Relaxed structures from a DFT study of interstitial H near the interface of amorphous SiO2 on amorphous InGaZnO4

They can include metastable forms and reference structures, such as a clean host or a free molecule. Learned potentials proposed many of the starting structures, and made any amorphous part.

A periodic cell (Ga20HIn20O150Si35Zn20, charge +1), relaxed in r2SCAN:
246
Lattice="11 0 0 0 11 0 0 0 26.3236" pbc="T T T"
O 6.916 4.55 0.027
Si 9.341 10.09 0.136
O 4.783 10.296 0.065
O 7.651 9.976 0.218
O 6.766 1.895 0.45
O 9.807 0.555 0.475
O 1.559 7.498 0.524
Zn 8.88 2.153 0.592
O 4.682 3.742 0.587
Zn 0.466 5.807 0.61
Ga 6.302 0.16 0.752
O 2.19 2.528 0.758
O 2.136 10.451 0.827
In 5.409 5.804 0.913
O 9.557 6.037 1.017
O 6.637 7.484 1.154
O 10.017 9.041 1.202
In 8.623 7.585 1.9
Ga 0.923 8.728 1.913
Zn 3.018 3.896 1.994
In 1.905 1.014 2.209
O 9.081 3.232 2.181
O 1.079 4.745 2.215
O 6.048 10.795 2.516
O 4.314 5.417 2.679
Zn 4.611 9.391 2.707
O 2.721 8.47 2.844
Ga 10.714 3.618 2.876
O 10.978 7.488 3.105
O 6.02 2.849 3.193
O 0.739 10.262 3.15
O 0.488 2.036 3.38
Zn 7.871 2.465 3.423
O 3.508 10.945 3.363
O 3.168 2.558 3.467
Zn 3.675 7.001 3.746
O 8.158 8.551 3.686
Ga 5.558 4.52 3.791
O 7.021 5.635 3.911
Zn 0.807 5.917 3.91
Zn 7.401 10.291 3.874
In 5.034 1.221 4.027
O 8.553 0.835 4.233
Ga 2.244 9.845 4.165
O 5.14 8.236 4.273
O 10.373 4.525 4.517
In 10.635 0.615 4.674
In 9.957 8.179 4.794
O 2.425 6.147 4.941
Zn 6.834 7.408 4.873
Ga 2.543 2.22 5.173
In 8.412 4.927 5.349
O 6.175 10.912 5.308
O 1.739 0.576 5.433
O 4.775 4.602 5.462
O 7.271 3.165 5.632
O 2.65 9.018 5.722
O 10.556 9.844 5.777
O 4.245 1.901 5.946
O 8.591 6.945 5.859
Zn 5.027 9.325 5.977
O 0.187 6.995 6.105
O 10.065 1.863 6.33
O 1.859 3.562 6.301
Zn 10.853 3.649 6.344
Ga 3.157 4.99 6.283
In 7.882 1.227 6.356
Ga 1.89 7.526 6.504
Ga 5.633 3.509 6.74
O 6.213 7.954 6.948
O 9.413 4.76 7.29
In 1.995 10.492 7.267
O 3.027 6.401 7.443
Ga 9.976 6.616 7.492
O 8.163 10.521 7.514
O 4.241 10.166 7.582
Ga 4.5 0.987 7.673
O 6.126 1.847 7.663
Zn 10.03 9.822 7.651
O 6.535 4.886 7.754
O 3.982 3.908 7.899
Ga 7.512 8.84 7.899
O 1.548 8.619 8.175
O 2.743 1.266 8.283
Zn 10.328 1.651 8.337
Zn 5.629 6.62 8.327
O 9.2 8.113 8.291
Ga 2.361 3.058 8.424
O 0.313 0.003 8.47
O 8.462 2.221 8.535
Ga 7.959 4.027 8.61
O 0.524 3.242 8.739
O 0.347 6.147 8.765
In 2.256 6.959 9.382
Ga 6.818 1.474 9.465
O 4.329 7.653 9.464
O 6.817 9.097 9.609
O 5.027 0.721 9.728
Ga 10.772 4.67 9.66
In 4.745 9.63 9.736
Zn 4.811 4.14 9.782
O 8.937 4.935 9.904
Zn 0.873 9.628 9.956
O 6.564 3.278 10.061
O 3.086 3.083 10.244
O 6.271 6.138 10.416
O 3.469 5.588 10.572
O 2.802 10.101 10.71
In 3.047 1.127 10.814
O 10.216 10.299 10.782
In 8.297 9.582 10.946
O 7.606 0.71 10.982
Ga 7.938 5.909 11.143
O 1.36 8.004 11.083
Ga 4.754 6.806 11.236
O 0.535 4.973 11.321
O 9.701 2.562 11.408
Zn 2.396 4.291 11.582
Ga 10.426 0.892 11.692
O 8.948 7.352 11.661
O 1.168 1.488 11.831
In 7.68 2.684 11.893
O 4.767 8.56 11.993
In 0.141 6.897 12.347
O 7.666 4.723 12.537
Zn 10.613 3.825 12.61
In 2.679 8.953 12.663
O 3.555 1.133 12.922
O 5.692 2.695 12.866
O 7.546 9.454 12.903
O 4.532 5.903 13.056
O 9.883 0.056 13.348
O 2.145 6.959 13.443
O 2.488 4.258 13.481
Ga 5.738 9.149 13.531
Zn 8.516 7.87 13.58
O 5.867 0.128 13.672
Zn 7.865 0.215 13.721
Si 4.958 1.46 13.659
In 5.987 4.566 13.73
O 10.261 5.503 13.654
O 10.416 8.405 13.675
O 1.341 10.247 13.721
In 1.669 1.545 13.882
Si 3.086 5.709 13.911
O 8.171 2.105 14.026
O 10.817 2.638 14.101
Si 10.795 9.91 14.103
O 6.609 7.663 14.407
O 4.052 9.143 14.468
Si 9.443 2.544 14.965
O 4.598 2.043 15.12
Si 9.801 5.455 15.202
O 8.67 6.641 15.411
O 9.121 4.031 15.534
O 3.504 5.706 15.488
O 6.408 5.221 15.554
Si 7.023 6.69 15.653
O 10.39 10.06 15.674
O 1.724 1.662 15.865
Si 4.011 9.505 16.066
O 9.635 1.54 16.209
O 0.061 5.715 16.158
O 5.357 10.375 16.309
O 7.887 10.648 16.385
O 2.651 10.258 16.464
Si 9.471 10.99 16.622
Si 4.763 2.202 16.733
Si 2.291 0.748 17.035
O 4.497 3.745 17.019
Si 3.644 5.107 17
O 4.184 8.251 17.045
O 6.257 1.666 17.111
O 6.673 7.335 17.082
Si 6.516 0.06 17.187
O 3.705 1.34 17.579
O 2.144 4.888 17.57
Si 0.648 5.513 17.642
Si 5.274 7.434 17.914
O 4.531 6.006 18.032
O 9.848 10.753 18.16
O 1.288 0.693 18.29
O 0.719 6.999 18.29
O 10.666 4.561 18.51
O 6.533 10.554 18.714
H 5.921 3.856 18.784
Si 10.876 0.637 19.061
O 10.159 2.071 19.244
O 5.738 8.113 19.312
O 5.809 3.349 19.592
Si 1.304 7.349 19.747
O 2.72 8.132 19.655
Si 10.433 3.566 19.769
Si 5.914 9.638 19.898
O 4.401 10.044 20.319
O 3.247 3.843 20.351
O 1.555 5.956 20.505
O 0.109 10.949 20.489
O 0.287 8.307 20.566
O 0.756 3.482 20.681
Si 4.819 3.945 20.709
O 9.208 4.102 20.706
O 5.071 5.535 20.924
Si 3.386 8.934 20.907
Si 1.942 4.49 21.041
O 6.779 9.776 21.245
Si 0.62 9.695 21.356
O 2.208 9.729 21.668
O 4.092 7.843 21.894
O 5.064 3.115 22.074
Si 5.004 6.535 22.177
Si 8.902 3.972 22.291
O 6.524 6.988 22.428
O 7.642 3.015 22.567
O 2.119 4.676 22.634
O 6.126 0.852 22.836
O 10.895 9.756 22.776
Si 6.811 10.384 22.772
O 8.937 8.038 22.874
Si 6.191 2.448 23.011
O 10.248 3.459 23.021
O 8.577 5.414 23.023
O 8.396 10.614 23.084
Si 7.888 6.883 23.242
Si 9.473 9.47 23.439
O 4.444 5.678 23.463
O 6.149 9.398 23.848
Si 2.982 5.089 23.92
O 5.849 2.867 24.546
Si 10.618 3.449 24.601
O 2.336 6.369 24.706
O 3.007 3.738 24.834
O 7.597 6.917 24.849
O 0.787 2.365 24.851
O 9.707 9.431 25.027
O 2.846 9.104 25.084
O 3.041 0.949 25.156
O 10.934 4.939 25.208
O 9.171 3.167 25.325
Si 2.295 2.395 25.46
In 8.733 5.265 25.649
In 6.198 8.465 25.64
Si 2.751 7.586 25.702
Si 3.18 10.489 25.908
Si 5.994 3.208 26.118
O 4.304 7.281 26.182

A periodic cell (Ga20HIn20O150Si35Zn20, charge +1), relaxed in HSE06:
246
Lattice="11 0 0 0 11 0 0 0 26.3236" pbc="T T T"
O 6.871 4.559 0.036
Si 9.311 10.088 0.103
O 4.745 10.321 0.067
O 7.619 9.974 0.19
O 9.754 0.558 0.423
O 6.711 1.904 0.44
O 1.565 7.492 0.547
Zn 8.846 2.16 0.594
O 4.64 3.768 0.593
Zn 0.438 5.813 0.607
Ga 6.273 0.162 0.74
O 2.159 2.494 0.751
O 2.116 10.433 0.842
In 5.399 5.813 0.943
O 9.534 6.057 1.024
O 6.653 7.471 1.142
O 10.002 9.058 1.177
In 8.627 7.62 1.893
Ga 0.948 8.747 1.92
Zn 3.018 3.873 1.988
In 1.913 1.006 2.224
O 9.089 3.218 2.192
O 1.071 4.738 2.207
O 6.061 10.793 2.508
O 4.343 5.419 2.707
Zn 4.623 9.399 2.74
Ga 10.719 3.609 2.886
O 2.737 8.477 2.867
O 10.998 7.507 3.107
O 6.029 2.846 3.23
O 0.761 10.269 3.156
O 0.483 2.022 3.372
O 3.518 10.951 3.376
O 3.165 2.546 3.466
Zn 7.886 2.478 3.458
O 8.182 8.556 3.685
Ga 5.574 4.519 3.822
Zn 3.688 7.005 3.772
Zn 0.831 5.921 3.891
Zn 7.425 10.307 3.875
In 5.05 1.213 4.032
O 7.039 5.62 3.956
Ga 2.254 9.851 4.184
O 8.573 0.845 4.261
O 5.16 8.233 4.288
O 10.384 4.535 4.519
In 10.654 0.624 4.688
In 9.977 8.171 4.795
Zn 6.86 7.407 4.873
O 2.433 6.151 4.959
Ga 2.577 2.212 5.185
O 6.185 10.914 5.301
O 1.761 0.576 5.442
In 8.44 4.948 5.384
O 4.786 4.59 5.485
O 7.312 3.182 5.655
O 2.668 9.027 5.741
O 10.583 9.84 5.744
O 4.276 1.889 5.94
O 8.623 6.96 5.868
Zn 5.068 9.329 5.991
O 0.208 7.029 6.139
O 10.098 1.883 6.328
O 1.894 3.559 6.293
Zn 10.892 3.667 6.338
Ga 3.171 4.988 6.298
In 7.919 1.253 6.372
Ga 1.915 7.535 6.528
Ga 5.671 3.529 6.766
O 6.254 7.965 6.964
O 9.453 4.782 7.309
In 2.051 10.502 7.278
O 3.019 6.388 7.464
Ga 10.021 6.633 7.528
O 8.222 10.523 7.452
Zn 10.082 9.834 7.621
O 4.289 10.176 7.603
Ga 4.55 0.993 7.662
O 6.163 1.856 7.683
O 6.586 4.905 7.751
O 4.013 3.898 7.913
Ga 7.555 8.871 7.876
O 1.615 8.635 8.208
O 2.807 1.261 8.281
Zn 10.385 1.665 8.326
O 9.232 8.137 8.308
O 0.364 0.008 8.446
Zn 5.712 6.65 8.381
O 8.508 2.207 8.545
Ga 2.411 3.037 8.456
Ga 8 4.024 8.608
O 0.582 3.258 8.749
O 0.372 6.167 8.811
In 2.307 6.964 9.405
Ga 6.87 1.473 9.515
O 4.367 7.671 9.498
O 6.875 9.168 9.582
Ga 10.818 4.67 9.691
In 4.786 9.638 9.745
O 5.103 0.713 9.776
Zn 4.86 4.107 9.789
O 8.976 4.899 9.942
O 6.653 3.312 9.998
Zn 0.957 9.632 9.963
O 3.138 3.056 10.264
O 6.341 6.215 10.421
O 3.556 5.58 10.557
O 2.876 10.128 10.778
O 10.289 10.305 10.755
In 3.15 1.138 10.916
In 8.424 9.47 10.88
O 7.745 0.756 11.039
O 1.426 8.008 11.116
Ga 7.984 5.921 11.163
O 0.617 4.989 11.325
Ga 4.806 6.792 11.281
O 9.873 2.59 11.42
Zn 2.483 4.313 11.576
O 9.029 7.349 11.643
Ga 10.526 0.885 11.688
In 7.853 2.82 11.8
O 1.269 1.437 11.927
O 4.766 8.521 12.06
In 0.202 6.89 12.365
O 5.768 2.66 12.48
O 7.651 4.77 12.561
Zn 10.851 3.786 12.68
In 2.706 8.957 12.72
O 7.552 9.405 12.776
O 3.649 1.221 13.021
O 4.564 5.816 13.084
O 9.931 0.044 13.3
Zn 7.906 0.279 13.278
Si 5.155 1.539 13.495
O 2.45 4.282 13.472
O 2.201 6.972 13.463
Ga 5.768 9.183 13.537
O 5.947 0.148 13.608
O 10.318 5.472 13.639
Zn 8.538 7.897 13.582
O 10.449 8.406 13.666
In 5.978 4.389 13.764
O 1.352 10.244 13.846
O 8.241 2.11 13.919
Si 3.109 5.695 13.926
In 1.749 1.487 13.987
Si 10.779 9.909 14.125
O 10.907 2.577 14.179
O 6.641 7.78 14.475
O 4.065 9.281 14.497
O 5.23 2.498 14.834
Si 9.462 2.507 14.928
Si 9.788 5.422 15.161
O 8.665 6.614 15.333
O 9.109 3.997 15.468
O 6.378 5.262 15.499
O 3.459 5.682 15.512
Si 7.025 6.697 15.634
H 5.612 2.231 15.689
O 10.236 10.038 15.654
O 2.27 1.827 15.873
Si 4.051 9.647 16.093
O 9.62 1.528 16.197
O 0.01 5.672 16.16
O 5.316 10.634 16.287
O 2.727 10.379 16.639
O 7.815 10.754 16.595
Si 9.414 10.998 16.662
Si 3.576 5.135 17.034
O 4.333 8.374 17.016
O 4.322 3.712 17.093
O 6.733 7.277 17.106
Si 2.461 0.912 17.157
Si 6.428 0.195 17.294
O 6.171 1.817 17.321
O 2.078 4.986 17.638
Si 0.545 5.496 17.66
Si 5.321 7.448 17.889
Si 4.853 2.526 18.027
O 4.48 6.08 17.999
O 1.193 0.96 18.14
O 3.718 1.387 18.086
O 9.909 10.733 18.164
O 0.487 6.973 18.32
O 10.593 4.49 18.497
O 6.325 10.633 18.795
Si 10.895 0.683 19.032
O 10.049 2.031 19.308
O 5.754 8.109 19.307
O 5.311 3.067 19.469
O 2.532 8.063 19.628
Si 10.332 3.539 19.779
Si 1.081 7.351 19.758
Si 5.797 9.617 19.934
O 4.263 9.917 20.346
O 0.312 10.993 20.416
O 3.103 4.023 20.482
O 0.102 8.372 20.532
O 1.271 5.997 20.602
O 0.646 3.476 20.707
Si 4.677 3.844 20.728
O 9.101 4.081 20.7
O 5.272 5.339 20.901
Si 3.269 8.774 20.889
Si 1.738 4.557 21.133
Si 0.571 9.704 21.338
O 6.656 9.791 21.276
O 4.02 7.618 21.747
O 2.128 9.52 21.75
O 4.939 2.995 22.069
Si 4.998 6.386 22.103
Si 8.804 3.957 22.285
O 7.521 3.022 22.547
O 6.447 6.962 22.465
O 1.891 4.709 22.726
O 10.771 9.857 22.706
Si 6.708 10.364 22.808
O 6.04 0.831 22.921
O 8.872 8.042 22.851
Si 6.097 2.427 23.035
O 10.138 3.428 23.024
O 8.518 5.41 22.991
O 8.287 10.6 23.111
Si 7.842 6.872 23.229
O 4.347 5.544 23.348
Si 9.397 9.479 23.415
Si 2.9 5.05 23.925
O 6.055 9.36 23.865
O 5.781 2.899 24.553
Si 10.547 3.462 24.593
O 2.95 3.69 24.817
O 2.359 6.34 24.757
O 7.584 6.907 24.839
O 0.71 2.375 24.86
O 9.675 9.422 24.995
O 2.952 0.917 25.14
O 2.829 9.085 25.1
O 10.873 4.95 25.191
O 9.112 3.2 25.34
Si 2.222 2.365 25.455
In 6.191 8.447 25.647
In 8.694 5.281 25.679
Si 2.755 7.576 25.73
Si 3.146 10.477 25.913
Si 5.945 3.222 26.125
O 4.31 7.281 26.201

A periodic cell (Ga20HIn20O150Si35Zn20, net moment 1 μB), relaxed in HSE06:
246
Lattice="11 0 0 0 11 0 0 0 26.3236" pbc="T T T"
Si 9.307 10.084 0.08
O 7.617 9.97 0.165
O 9.747 0.555 0.396
O 6.71 1.902 0.403
O 1.55 7.499 0.514
Zn 8.837 2.158 0.58
O 4.641 3.766 0.554
Zn 0.429 5.81 0.584
Ga 6.27 0.161 0.708
O 2.167 2.508 0.713
O 2.147 10.463 0.804
In 5.387 5.804 0.908
O 9.522 6.055 0.983
O 6.644 7.459 1.102
O 9.99 9.05 1.154
In 8.612 7.609 1.862
Ga 0.924 8.72 1.913
Zn 2.99 3.879 1.972
In 1.903 1.012 2.188
O 9.043 3.226 2.171
O 1.041 4.735 2.183
O 6.037 10.778 2.467
O 4.313 5.411 2.667
Zn 4.606 9.388 2.732
O 2.713 8.467 2.839
Ga 10.681 3.608 2.856
O 10.967 7.486 3.082
O 0.742 10.256 3.108
O 5.982 2.835 3.185
O 0.43 2.002 3.296
O 3.502 10.94 3.347
O 3.113 2.534 3.432
Zn 7.847 2.495 3.458
O 8.157 8.554 3.641
Ga 5.54 4.506 3.791
Zn 3.654 6.993 3.75
Zn 7.403 10.303 3.843
O 7.004 5.607 3.917
Zn 0.793 5.904 3.895
In 5.027 1.2 4.011
O 8.544 0.844 4.23
Ga 2.227 9.856 4.156
O 5.132 8.213 4.267
O 10.35 4.522 4.49
In 10.626 0.621 4.64
Zn 6.833 7.396 4.844
In 9.943 8.166 4.766
O 2.408 6.135 4.934
Ga 2.546 2.2 5.164
O 6.158 10.888 5.259
O 1.724 0.557 5.387
In 8.403 4.943 5.367
O 4.749 4.574 5.452
O 7.288 3.169 5.586
O 2.614 9.013 5.706
O 10.535 9.843 5.706
O 8.582 6.956 5.812
O 4.241 1.875 5.895
Zn 5.055 9.315 5.975
O 0.179 7.018 6.097
O 1.856 3.558 6.247
In 7.921 1.257 6.349
O 10.098 1.863 6.295
Zn 10.861 3.656 6.325
Ga 3.138 4.974 6.284
Ga 1.881 7.526 6.515
Ga 5.637 3.526 6.737
O 6.227 7.954 6.961
In 1.988 10.485 7.246
O 9.439 4.79 7.275
O 2.982 6.376 7.445
O 8.167 10.52 7.446
Ga 10.006 6.627 7.501
Ga 4.491 0.973 7.638
O 6.117 1.839 7.595
Zn 10.032 9.829 7.585
O 4.238 10.152 7.557
O 6.577 4.911 7.676
O 3.98 3.887 7.892
Ga 7.522 8.856 7.888
O 2.73 1.26 8.164
O 9.211 8.128 8.247
O 1.58 8.621 8.179
Zn 10.35 1.656 8.329
O 8.473 2.23 8.434
Zn 5.697 6.629 8.388
O 0.304 10.982 8.439
Ga 2.381 3.017 8.451
Ga 7.956 4.03 8.593
O 0.549 3.256 8.73
O 0.356 6.163 8.779
Ga 6.793 1.488 9.39
In 2.287 6.968 9.397
O 4.348 7.638 9.495
O 6.84 9.126 9.593
O 5.015 0.715 9.665
Ga 10.776 4.679 9.652
In 4.742 9.62 9.702
Zn 4.815 4.082 9.815
O 6.612 3.306 9.921
O 8.943 4.884 9.919
Zn 0.912 9.64 9.981
O 3.106 3.012 10.244
O 6.299 6.14 10.427
O 3.493 5.555 10.561
O 2.851 10.119 10.738
O 7.654 0.724 10.819
O 10.297 10.343 10.848
In 8.336 9.699 10.892
In 3.151 1.116 10.999
O 1.385 7.989 11.089
Ga 7.934 5.831 11.211
O 0.53 4.963 11.316
Ga 4.781 6.729 11.309
O 9.77 2.494 11.437
Zn 2.366 4.28 11.518
O 8.986 7.256 11.672
In 7.742 2.648 11.802
Ga 10.587 0.885 11.852
O 1.285 1.573 11.989
O 4.747 8.478 12.056
O 5.728 2.493 12.346
In 0.131 6.897 12.344
Zn 10.568 3.827 12.613
O 7.605 4.622 12.565
In 2.696 8.903 12.723
O 7.571 9.477 12.803
O 3.618 1.131 13.064
O 4.574 5.701 13.065
O 9.934 0.028 13.417
O 2.466 4.162 13.449
O 2.198 6.848 13.378
Si 5.129 1.534 13.537
Zn 8.512 7.894 13.523
Ga 5.756 9.188 13.52
O 5.935 0.125 13.658
O 10.251 5.484 13.65
O 10.404 8.371 13.697
Zn 7.914 0.19 13.754
O 1.373 10.112 13.754
In 5.971 4.22 13.882
Si 3.127 5.613 13.887
In 1.918 2.055 13.992
O 8.239 2.086 14
O 10.87 2.675 14.143
Si 10.841 9.859 14.148
O 6.674 7.771 14.409
O 4.091 9.207 14.508
O 5.136 2.538 14.772
Si 9.478 2.534 14.968
Si 9.767 5.439 15.189
O 8.666 6.629 15.411
O 9.101 4.011 15.531
O 6.361 5.309 15.508
O 3.424 5.63 15.476
Si 7.021 6.728 15.618
O 10.365 10.008 15.707
O 2.118 1.989 15.962
O 0.041 5.675 16.135
Si 4.07 9.681 16.072
O 9.731 1.532 16.205
O 5.386 10.595 16.269
O 2.758 10.497 16.502
O 7.899 10.769 16.468
Si 9.507 10.997 16.649
Si 3.597 5.112 17.004
O 6.673 7.386 17.048
Si 2.48 0.981 17.13
O 4.391 3.731 17.062
O 4.247 8.449 17.085
Si 6.511 0.18 17.241
O 6.312 1.776 17.407
O 2.1 4.959 17.624
Si 0.584 5.513 17.632
Si 4.957 2.519 17.936
Si 5.278 7.487 17.866
O 3.79 1.405 18.001
O 4.465 6.104 17.95
O 1.281 0.898 18.207
O 9.927 10.756 18.178
O 0.56 7.001 18.276
O 10.601 4.552 18.493
O 6.46 10.51 18.712
Si 10.933 0.698 19.035
O 10.112 2.071 19.259
O 5.74 8.063 19.317
O 5.337 3.087 19.411
O 2.591 8.108 19.594
Si 1.148 7.383 19.714
Si 10.349 3.575 19.752
Si 5.863 9.589 19.887
H 7.707 1.372 20.294
O 4.339 9.951 20.314
O 0.277 0.03 20.455
O 3.113 3.999 20.452
O 0.163 8.397 20.494
O 1.344 6.03 20.559
O 0.647 3.525 20.697
Si 4.695 3.839 20.667
O 9.104 4.086 20.677
O 5.253 5.35 20.862
Si 3.326 8.821 20.852
Si 1.77 4.581 21.097
O 6.717 9.767 21.236
Si 0.61 9.723 21.323
O 4.044 7.655 21.731
O 2.18 9.581 21.7
O 4.966 2.996 22.015
Si 5.007 6.401 22.061
Si 8.818 3.964 22.264
O 6.47 6.952 22.413
O 7.535 3.04 22.547
O 1.91 4.739 22.69
O 10.83 9.81 22.713
O 8.893 8.04 22.823
Si 6.758 10.36 22.759
O 6.08 0.824 22.868
Si 6.108 2.422 22.992
O 10.149 3.428 23.001
O 8.542 5.417 22.976
O 8.338 10.604 23.064
Si 7.852 6.878 23.198
O 4.362 5.57 23.323
Si 9.43 9.471 23.39
O 6.109 9.357 23.82
Si 2.914 5.073 23.892
O 5.767 2.874 24.513
Si 10.558 3.461 24.57
O 2.362 6.357 24.725
O 0.726 2.379 24.824
O 2.958 3.709 24.779
O 7.582 6.914 24.805
O 9.677 9.417 24.975
O 2.971 0.936 25.093
O 2.824 9.097 25.067
O 10.88 4.952 25.163
O 9.128 3.195 25.323
Si 2.238 2.38 25.419
In 8.691 5.278 25.634
In 6.186 8.453 25.613
Si 2.748 7.591 25.703
Si 3.159 10.495 25.868
Si 5.941 3.217 26.081
O 4.3 7.293 26.18
O 6.864 4.558 26.298
O 4.764 10.325 26.312

A periodic cell (Ga20HIn20O150Si35Zn20, charge -1), relaxed in HSE06:
246
Lattice="11 0 0 0 11 0 0 0 26.3236" pbc="T T T"
O 6.849 4.536 0.013
O 4.709 10.307 0.042
Si 9.276 10.067 0.079
O 7.585 9.949 0.167
O 9.706 0.545 0.378
O 6.671 1.88 0.385
O 1.55 7.468 0.525
Zn 8.8 2.146 0.593
O 4.614 3.755 0.556
Zn 0.419 5.795 0.598
Ga 6.237 0.141 0.711
O 2.146 2.475 0.729
O 2.079 10.418 0.814
In 5.375 5.788 0.926
O 9.515 6.038 1.013
O 6.649 7.433 1.096
O 9.976 9.048 1.155
In 8.613 7.604 1.879
Ga 0.942 8.727 1.908
Zn 2.977 3.861 1.983
In 1.887 0.992 2.207
O 9.029 3.211 2.182
O 1.034 4.718 2.188
O 6.041 10.775 2.478
O 4.308 5.4 2.68
Zn 4.614 9.383 2.748
O 2.722 8.464 2.844
Ga 10.669 3.598 2.866
O 10.975 7.488 3.081
O 0.74 10.245 3.13
O 5.977 2.829 3.187
O 0.41 1.988 3.298
O 3.497 10.937 3.339
O 3.099 2.527 3.445
Zn 7.844 2.501 3.498
O 8.162 8.566 3.644
Ga 5.547 4.502 3.8
Zn 3.657 6.989 3.765
O 7.008 5.607 3.916
Zn 0.789 5.9 3.907
Zn 7.404 10.311 3.866
In 5.022 1.196 4.022
Ga 2.232 9.852 4.17
O 8.547 0.844 4.262
O 5.139 8.202 4.279
O 10.349 4.519 4.494
In 10.632 0.619 4.668
In 9.952 8.172 4.769
O 2.411 6.125 4.936
Zn 6.842 7.402 4.854
Ga 2.551 2.201 5.186
O 6.141 10.877 5.264
O 1.735 0.553 5.396
In 8.406 4.956 5.383
O 4.758 4.576 5.459
O 7.303 3.174 5.575
O 2.639 9.009 5.711
O 10.562 9.835 5.72
O 8.581 6.969 5.799
O 4.245 1.875 5.902
Zn 5.061 9.311 6
O 0.186 7.012 6.092
O 10.12 1.867 6.316
O 1.862 3.566 6.258
Ga 3.149 4.982 6.296
In 7.947 1.28 6.383
Zn 10.869 3.664 6.351
Ga 1.884 7.534 6.528
Ga 5.648 3.545 6.755
O 6.246 7.974 6.993
O 9.456 4.806 7.274
In 2.008 10.487 7.266
O 2.998 6.39 7.447
O 8.195 10.52 7.434
Ga 10.034 6.629 7.518
O 6.129 1.858 7.591
Zn 10.058 9.824 7.603
O 4.242 10.162 7.575
Ga 4.502 0.984 7.657
O 6.609 4.935 7.657
O 3.993 3.902 7.896
Ga 7.541 8.875 7.926
O 2.734 1.28 8.158
O 9.229 8.125 8.245
O 1.575 8.621 8.166
Zn 10.359 1.659 8.366
O 8.485 2.255 8.433
Zn 5.727 6.642 8.415
Ga 2.389 3.035 8.457
O 0.321 10.987 8.454
Ga 7.96 4.053 8.621
O 0.554 3.267 8.736
O 0.389 6.158 8.774
Ga 6.786 1.538 9.406
In 2.309 6.991 9.407
O 4.369 7.659 9.502
O 6.87 9.167 9.629
O 5.018 0.747 9.656
Ga 10.791 4.692 9.67
In 4.769 9.642 9.736
O 6.617 3.348 9.913
Zn 4.82 4.091 9.855
O 8.962 4.929 9.914
Zn 0.913 9.665 10.025
O 3.107 3.035 10.244
O 6.328 6.169 10.441
O 3.519 5.571 10.573
O 2.869 10.14 10.722
O 7.649 0.764 10.807
O 10.298 10.399 10.855
In 3.127 1.137 11.005
In 8.331 9.776 10.976
O 1.402 8.007 11.077
Ga 7.957 5.837 11.243
O 0.544 4.986 11.327
Ga 4.807 6.752 11.325
O 9.766 2.523 11.442
Zn 2.376 4.301 11.532
O 9.007 7.26 11.711
Ga 10.592 0.923 11.899
In 7.751 2.599 11.901
O 1.285 1.642 11.989
O 4.787 8.512 12.055
O 5.706 2.544 12.308
In 0.149 6.928 12.354
Zn 10.564 3.854 12.624
O 7.621 4.617 12.581
In 2.769 8.927 12.753
O 7.612 9.508 12.877
O 3.609 1.159 13.05
O 4.59 5.745 13.078
O 9.957 0.045 13.436
O 2.221 6.894 13.365
Si 5.125 1.574 13.501
O 2.477 4.21 13.46
Ga 5.81 9.228 13.54
O 5.953 0.186 13.586
Zn 8.551 7.918 13.569
O 10.273 5.507 13.666
O 10.454 8.401 13.702
O 1.424 10.162 13.651
In 5.979 4.26 13.902
Si 3.139 5.66 13.896
In 1.938 2.097 14.009
O 8.251 2.081 14.028
Zn 7.893 0.129 14.123
O 10.876 2.692 14.139
Si 10.914 9.896 14.123
O 6.69 7.758 14.41
O 4.195 9.273 14.538
O 5.085 2.594 14.724
Si 9.496 2.534 14.989
Si 9.776 5.445 15.201
O 8.685 6.642 15.431
O 9.113 4.016 15.539
O 6.379 5.325 15.537
O 3.405 5.715 15.484
Si 7.036 6.748 15.643
O 10.607 10.063 15.703
O 2.077 2.061 15.981
Si 4.269 9.81 16.1
O 8.03 10.611 16.083
O 9.768 1.526 16.213
O 0.046 5.67 16.153
O 5.624 10.64 16.282
O 2.925 10.626 16.441
Si 9.562 10.952 16.576
O 4.359 3.814 17.042
Si 3.584 5.195 17.013
Si 2.497 1.037 17.124
O 6.699 7.401 17.078
O 4.313 8.558 17.116
Si 6.765 0.318 17.336
O 6.207 1.88 17.253
O 2.099 5.033 17.657
Si 0.557 5.49 17.656
Si 4.932 2.583 17.893
Si 5.3 7.552 17.886
H 8.008 0.753 18.019
O 4.45 6.188 17.95
O 3.717 1.538 18.062
O 9.984 10.627 18.104
O 1.285 0.831 18.168
O 0.436 6.955 18.342
O 10.623 4.45 18.479
O 6.211 10.554 18.722
Si 10.938 0.596 18.979
O 10.116 1.965 19.248
O 5.347 3.139 19.378
O 5.724 8.071 19.369
O 2.489 8.052 19.648
Si 10.361 3.467 19.733
Si 1.047 7.325 19.772
Si 5.762 9.619 19.907
O 4.235 9.898 20.4
O 0.288 10.94 20.407
O 3.108 4.021 20.453
Si 4.692 3.841 20.644
O 9.112 3.991 20.65
O 1.247 5.964 20.605
O 0.065 8.322 20.577
O 0.653 3.432 20.697
O 5.264 5.341 20.882
Si 3.24 8.753 20.905
Si 1.74 4.524 21.106
Si 0.545 9.672 21.344
O 6.633 9.801 21.261
O 3.963 7.581 21.772
O 2.094 9.484 21.78
O 4.952 2.982 21.991
Si 4.974 6.368 22.085
Si 8.8 3.925 22.23
O 7.523 2.996 22.53
O 6.414 6.962 22.462
O 1.887 4.672 22.705
O 10.74 9.858 22.711
O 8.846 8.034 22.818
Si 6.674 10.356 22.785
O 6.012 0.824 22.925
O 8.508 5.4 22.883
Si 6.08 2.421 22.988
O 10.122 3.418 23.009
O 8.251 10.589 23.117
Si 7.83 6.845 23.178
O 4.345 5.51 23.339
Si 9.362 9.467 23.398
Si 2.893 5.022 23.898
O 6.018 9.354 23.852
O 5.752 2.915 24.503
Si 10.524 3.449 24.577
O 2.346 6.313 24.734
O 0.685 2.362 24.846
O 2.932 3.664 24.796
O 7.588 6.865 24.795
O 9.636 9.384 24.98
O 2.918 0.893 25.112
O 2.801 9.061 25.079
O 10.848 4.939 25.174
O 9.094 3.185 25.333
Si 2.2 2.345 25.434
In 6.185 8.413 25.609
In 8.673 5.261 25.673
Si 2.738 7.551 25.705
Si 3.115 10.456 25.891
Si 5.914 3.209 26.081
O 4.294 7.26 26.175
